Relaxed structures from a DFT study of the reaction Hf* + 2 BBr3(g) → [2 B in Hf's place, with 2 Br adsorbed]* + HfBr4(g) at a top Hf atom (originally bonded to 6 O) on bare monoclinic HfO2(-111)

They can include metastable forms and reference structures, such as a clean host or a free molecule. Learned potentials proposed many of the starting structures, and made any amorphous part.

A slab (B2Br2Hf35O72), relaxed in r2SCAN+rVV10 with the first 36 atoms held:
111
Lattice="11.8704 0 0 -4.9449 11.0328 0 0 0 27.5" pbc="T T F"
O 7.925 3.174 6
O 2.319 6.852 6
O -3.286 10.529 6
O 10.59 0.415 6.448
O 4.985 4.093 6.448
O -0.62 7.771 6.448
O 4.385 0.5 6.553
O -1.22 4.177 6.553
O 5.045 7.855 6.553
O 8.164 0.628 6.949
Hf 9.442 2.306 6.904
O 2.559 4.306 6.949
Hf 3.837 5.984 6.904
O -3.046 7.983 6.949
Hf -1.768 9.662 6.904
O 1.771 1.988 7.136
O 8.036 5.665 7.136
O 2.431 9.343 7.136
Hf 3.791 2.556 7.16
Hf -1.815 6.234 7.16
Hf 4.451 9.911 7.16
Hf 6.25 0.095 7.445
Hf 0.579 0.316 7.425
Hf 0.645 3.773 7.445
Hf 6.844 3.994 7.425
Hf 6.91 7.45 7.445
Hf 1.239 7.671 7.425
O 5.826 2.099 7.943
O 0.221 5.776 7.943
O 6.486 9.454 7.943
O -0.571 2.208 8.154
O 5.695 5.886 8.154
O 0.089 9.564 8.154
O 8.513 3.061 8.492
O 2.908 6.738 8.492
O -2.697 10.416 8.492
O 3.73 2.931 9.123
O -1.868 6.567 9.13
O 4.389 10.233 9.129
O 6.635 0.178 9.495
O 1.032 3.857 9.5
O 7.306 7.526 9.503
O 0.247 0.272 9.71
O 6.493 3.95 9.743
O 0.89 7.629 9.728
Hf 5.497 2.034 10.031
Hf -0.107 5.707 10.041
Hf 6.137 9.373 10.015
O 4.207 0.436 10.133
O -1.364 4.088 10.239
O 4.882 7.778 10.194
Hf -0.323 2.233 10.266
Hf 5.995 5.922 10.317
Hf 0.389 9.6 10.279
Hf -2.655 10.881 10.44
O 9.627 1.648 10.467
Hf 8.537 3.504 10.516
Hf 2.929 7.227 10.512
O 4.059 5.357 10.604
O -1.562 9.03 10.613
Hf 2.753 3.819 10.733
Hf -2.843 7.415 10.738
Hf 8.348 0.101 10.758
O 1.742 1.859 11.05
O 2.444 9.202 11.046
O 8.078 5.486 11.089
O 7.236 1.928 11.261
O 1.626 5.62 11.29
O -3.985 9.307 11.272
O 4.395 2.822 11.606
O -1.107 6.545 11.623
O 5.209 10.266 11.612
O 0.43 10.204 12.244
O 6.103 6.5 12.298
O -0.416 2.362 12.357
O 9.137 3.391 12.643
O 3.315 7.258 12.625
O -2.368 10.997 12.554
O 8.011 0.027 12.844
O -3.134 7.415 12.84
O 2.272 3.72 12.876
Hf 1.531 1.702 13.12
O 6.541 3.835 13.136
O 0.886 7.586 13.139
B 10.34 2.676 13.292
Hf 2.145 9.19 13.344
Hf -3.572 9.404 13.313
Hf 7.699 5.49 13.376
Hf 2.113 5.772 13.436
Hf 7.659 2.04 13.47
Hf 4.531 3.238 13.526
Hf -1.049 7.206 13.516
Hf 5.235 10.544 13.557
O 0.363 0.173 13.841
O 5.711 1.53 13.809
O 9.727 1.481 13.845
O 6.454 8.825 13.831
O 4.095 5.184 13.915
Hf 5.083 7.168 13.926
Hf -0.46 10.907 13.85
O -1.694 9.079 14.187
O 4.033 9.106 14.25
O 3.238 1.72 14.274
O -2.14 5.556 14.289
O 0.142 5.565 14.305
O -0.915 3.442 14.357
B -0.99 4.768 14.373
O 0.993 9.955 14.747
O 6.637 6.25 14.785
Br 2.675 6.906 15.824
Br 7.784 2.97 15.893

A slab (B2Br2Hf35O72), relaxed in r2SCAN+rVV10 with the first 36 atoms held:
111
Lattice="11.8704 0 0 -4.9449 11.0328 0 0 0 27.5" pbc="T T F"
O 7.925 3.174 6
O 2.319 6.852 6
O -3.286 10.529 6
O 10.59 0.415 6.448
O 4.985 4.093 6.448
O -0.62 7.771 6.448
O 4.385 0.5 6.553
O -1.22 4.177 6.553
O 5.045 7.855 6.553
O 8.164 0.628 6.949
Hf 9.442 2.306 6.904
O 2.559 4.306 6.949
Hf 3.837 5.984 6.904
O -3.046 7.983 6.949
Hf -1.768 9.662 6.904
O 1.771 1.988 7.136
O 8.036 5.665 7.136
O 2.431 9.343 7.136
Hf 3.791 2.556 7.16
Hf -1.815 6.234 7.16
Hf 4.451 9.911 7.16
Hf 6.25 0.095 7.445
Hf 0.579 0.316 7.425
Hf 0.645 3.773 7.445
Hf 6.844 3.994 7.425
Hf 6.91 7.45 7.445
Hf 1.239 7.671 7.425
O 5.826 2.099 7.943
O 0.221 5.776 7.943
O 6.486 9.454 7.943
O -0.571 2.208 8.154
O 5.695 5.886 8.154
O 0.089 9.564 8.154
O 8.513 3.061 8.492
O 2.908 6.738 8.492
O -2.697 10.416 8.492
O 3.731 2.931 9.123
O -1.868 6.568 9.13
O 4.389 10.232 9.129
O 6.635 0.179 9.495
O 1.033 3.857 9.5
O 7.306 7.526 9.503
O 0.246 0.271 9.71
O 6.493 3.95 9.743
O 0.89 7.63 9.728
Hf 5.496 2.034 10.031
Hf -0.108 5.707 10.041
Hf 6.137 9.372 10.016
O 4.207 0.436 10.132
O -1.364 4.089 10.238
O 4.882 7.778 10.194
Hf -0.323 2.233 10.265
Hf 5.995 5.922 10.318
Hf 0.389 9.6 10.279
Hf -2.655 10.881 10.44
O 9.627 1.648 10.466
Hf 8.536 3.505 10.516
Hf 2.929 7.227 10.512
O 4.059 5.356 10.605
O -1.561 9.031 10.615
Hf 2.753 3.819 10.732
Hf -2.844 7.414 10.739
Hf 8.348 0.101 10.758
O 1.742 1.859 11.049
O 2.443 9.202 11.046
O 8.079 5.487 11.089
O 7.236 1.929 11.262
O 1.626 5.621 11.29
O -3.985 9.307 11.272
O 4.394 2.819 11.606
O -1.107 6.545 11.623
O 5.21 10.267 11.612
O 0.432 10.209 12.243
O 6.103 6.501 12.299
O -0.417 2.359 12.355
O 9.139 3.391 12.641
O 3.315 7.258 12.626
O -2.369 10.998 12.554
O 8.011 0.028 12.844
O -3.134 7.415 12.842
O 2.271 3.721 12.876
Hf 1.531 1.702 13.119
O 6.539 3.837 13.128
O 0.886 7.588 13.137
B 10.34 2.676 13.29
Hf 2.146 9.191 13.343
Hf -3.572 9.404 13.313
Hf 7.699 5.489 13.38
Hf 2.113 5.772 13.436
Hf 7.659 2.042 13.466
Hf 4.531 3.239 13.526
Hf -1.049 7.207 13.516
Hf 5.236 10.545 13.557
O 0.364 0.174 13.842
O 5.713 1.533 13.818
O 9.726 1.482 13.846
O 6.454 8.826 13.832
Hf -0.46 10.908 13.85
O 4.094 5.184 13.916
Hf 5.083 7.169 13.925
O -1.693 9.081 14.187
O 4.033 9.107 14.25
O 3.238 1.721 14.274
O -2.138 5.557 14.288
O 0.143 5.566 14.305
O -0.912 3.443 14.352
B -0.989 4.769 14.372
O 0.993 9.955 14.746
O 6.635 6.251 14.787
Br 2.673 6.908 15.823
Br 7.795 3.009 15.876

A slab (B2Br2Hf35O72), relaxed in r2SCAN+rVV10 with the first 36 atoms held:
111
Lattice="11.8704 0 0 -4.9449 11.0328 0 0 0 27.5" pbc="T T F"
O 7.925 3.174 6
O 2.319 6.852 6
O -3.286 10.529 6
O 10.59 0.415 6.448
O 4.985 4.093 6.448
O -0.62 7.771 6.448
O 4.385 0.5 6.553
O -1.22 4.177 6.553
O 5.045 7.855 6.553
O 8.164 0.628 6.949
Hf 9.442 2.306 6.904
O 2.559 4.306 6.949
Hf 3.837 5.984 6.904
O -3.046 7.983 6.949
Hf -1.768 9.662 6.904
O 1.771 1.988 7.136
O 8.036 5.665 7.136
O 2.431 9.343 7.136
Hf 3.791 2.556 7.16
Hf -1.815 6.234 7.16
Hf 4.451 9.911 7.16
Hf 6.25 0.095 7.445
Hf 0.579 0.316 7.425
Hf 0.645 3.773 7.445
Hf 6.844 3.994 7.425
Hf 6.91 7.45 7.445
Hf 1.239 7.671 7.425
O 5.826 2.099 7.943
O 0.221 5.776 7.943
O 6.486 9.454 7.943
O -0.571 2.208 8.154
O 5.695 5.886 8.154
O 0.089 9.564 8.154
O 8.513 3.061 8.492
O 2.908 6.738 8.492
O -2.697 10.416 8.492
O 3.722 2.924 9.122
O -1.862 6.564 9.125
O 4.398 10.264 9.131
O 6.639 0.168 9.493
O 1.027 3.851 9.501
O 7.3 7.549 9.492
O 0.239 0.28 9.712
O 0.895 7.627 9.736
O 6.479 3.948 9.753
Hf 5.496 2.031 10.034
Hf -0.104 5.703 10.043
Hf 6.136 9.378 10.01
O 4.213 0.432 10.144
O 4.875 7.785 10.182
Hf -0.325 2.241 10.271
O -1.361 4.086 10.274
Hf 5.985 5.932 10.292
Hf 0.399 9.6 10.281
Hf -2.649 10.878 10.433
Hf 8.519 3.524 10.55
Hf 2.929 7.222 10.517
O 9.648 1.669 10.568
O 4.051 5.357 10.593
O -1.557 9.033 10.592
Hf 2.76 3.814 10.735
Hf -2.842 7.43 10.716
Hf 8.346 0.104 10.775
O 8.05 5.532 11.018
O 1.736 1.847 11.051
O 2.46 9.204 11.051
O 7.218 1.911 11.249
O 1.621 5.603 11.296
O -3.979 9.314 11.266
O 4.396 2.828 11.608
O -1.111 6.548 11.611
O 5.209 10.245 11.615
O 6.083 6.464 12.284
O 0.44 10.156 12.252
O -0.316 2.454 12.473
O -2.328 10.97 12.547
O 8.807 3.591 12.636
O 3.31 7.244 12.623
O -3.132 7.402 12.814
O 8.039 0.027 12.87
O 2.308 3.692 12.889
Hf 1.615 1.657 13.127
O 0.883 7.569 13.162
O 6.432 3.839 13.307
Hf 7.71 5.444 13.291
Hf -3.56 9.382 13.308
Hf 2.116 5.762 13.44
Hf 2.157 9.169 13.351
Hf 7.645 2.078 13.472
B 10.635 2.516 13.52
Hf 4.499 3.225 13.549
Hf -1.055 7.182 13.507
Hf 5.233 10.49 13.555
O 5.688 1.498 13.727
O 0.377 0.169 13.82
O 9.79 1.474 13.782
O 6.465 8.81 13.82
Hf 5.109 7.11 13.937
Hf -0.433 10.88 13.862
O 4.073 5.187 13.954
O 0.129 5.479 14.223
O -1.696 9.046 14.191
O 3.243 1.676 14.331
O -2.149 5.552 14.323
O 4.042 9.062 14.26
B -1.021 4.751 14.398
O -1.008 3.412 14.54
O 6.674 6.226 14.758
O 1.014 9.937 14.759
Br 2.586 6.888 15.839
Br 7.764 2.559 15.994

A slab (B2Br2Hf35O72), relaxed in r2SCAN+rVV10 with the first 36 atoms held:
111
Lattice="11.8704 0 0 -4.9449 11.0328 0 0 0 27.5" pbc="T T F"
O 7.925 3.174 6
O 2.319 6.852 6
O -3.286 10.529 6
O 10.59 0.415 6.448
O 4.985 4.093 6.448
O -0.62 7.771 6.448
O 4.385 0.5 6.553
O -1.22 4.177 6.553
O 5.045 7.855 6.553
O 8.164 0.628 6.949
Hf 9.442 2.306 6.904
O 2.559 4.306 6.949
Hf 3.837 5.984 6.904
O -3.046 7.983 6.949
Hf -1.768 9.662 6.904
O 1.771 1.988 7.136
O 8.036 5.665 7.136
O 2.431 9.343 7.136
Hf 3.791 2.556 7.16
Hf -1.815 6.234 7.16
Hf 4.451 9.911 7.16
Hf 6.25 0.095 7.445
Hf 0.579 0.316 7.425
Hf 0.645 3.773 7.445
Hf 6.844 3.994 7.425
Hf 6.91 7.45 7.445
Hf 1.239 7.671 7.425
O 5.826 2.099 7.943
O 0.221 5.776 7.943
O 6.486 9.454 7.943
O -0.571 2.208 8.154
O 5.695 5.886 8.154
O 0.089 9.564 8.154
O 8.513 3.061 8.492
O 2.908 6.738 8.492
O -2.697 10.416 8.492
O 3.726 2.915 9.132
O -1.877 6.572 9.126
O 4.396 10.221 9.116
O 6.628 0.197 9.496
O 1.036 3.848 9.504
O 7.312 7.517 9.502
O 0.242 0.273 9.72
O 6.501 3.949 9.74
O 0.881 7.629 9.728
Hf 5.466 2.033 10.017
Hf -0.099 5.715 10.022
Hf 6.175 9.357 10.025
O 4.197 0.437 10.158
O -1.364 4.087 10.211
O 4.891 7.773 10.194
Hf -0.325 2.23 10.281
Hf 5.99 5.923 10.31
Hf 0.382 9.614 10.307
O 9.612 1.651 10.48
Hf 8.561 3.535 10.492
Hf 2.929 7.222 10.509
Hf -2.675 10.853 10.472
O 4.058 5.348 10.583
O -1.552 9.026 10.604
Hf 8.363 0.06 10.699
Hf 2.751 3.821 10.75
Hf -2.853 7.445 10.759
O 2.433 9.191 11.02
O 1.737 1.852 11.072
O 8.067 5.488 11.099
O 7.223 1.948 11.275
O 1.633 5.62 11.274
O -3.974 9.3 11.283
O 4.462 2.867 11.629
O -1.129 6.514 11.589
O 5.184 10.239 11.57
O 6.079 6.451 12.31
O 0.456 10.257 12.273
O -0.456 2.402 12.374
O 9.126 3.405 12.64
O 3.34 7.239 12.617
O -2.367 10.995 12.596
O 3.075 11.018 12.778
O 2.254 3.728 12.853
O -3.147 7.42 12.865
Hf 1.531 1.702 13.127
O 0.918 7.539 13.118
Hf 7.637 1.972 13.276
B 10.302 2.682 13.311
Hf 2.12 9.178 13.343
O 6.634 3.811 13.419
Hf 7.708 5.561 13.371
Hf 2.129 5.755 13.436
Hf -1.02 7.122 13.468
Hf -3.526 9.438 13.498
Hf 5.213 10.535 13.507
O 0.255 0.197 13.608
Hf 4.571 3.24 13.561
O 6.432 8.824 13.797
O 9.62 1.496 13.893
O 4.102 5.166 13.935
Hf 5.076 7.189 13.937
O -1.476 8.983 13.913
Hf -0.487 10.88 13.943
O 5.795 1.537 13.99
O 3.293 1.777 14.215
O 4.015 9.105 14.244
O -2.145 5.524 14.336
O 0.157 5.483 14.291
O -0.983 3.399 14.427
B -0.997 4.731 14.408
O 6.65 6.284 14.801
O 1.028 9.941 14.772
Br 2.683 6.891 15.827
Br -2.882 10.41 15.963
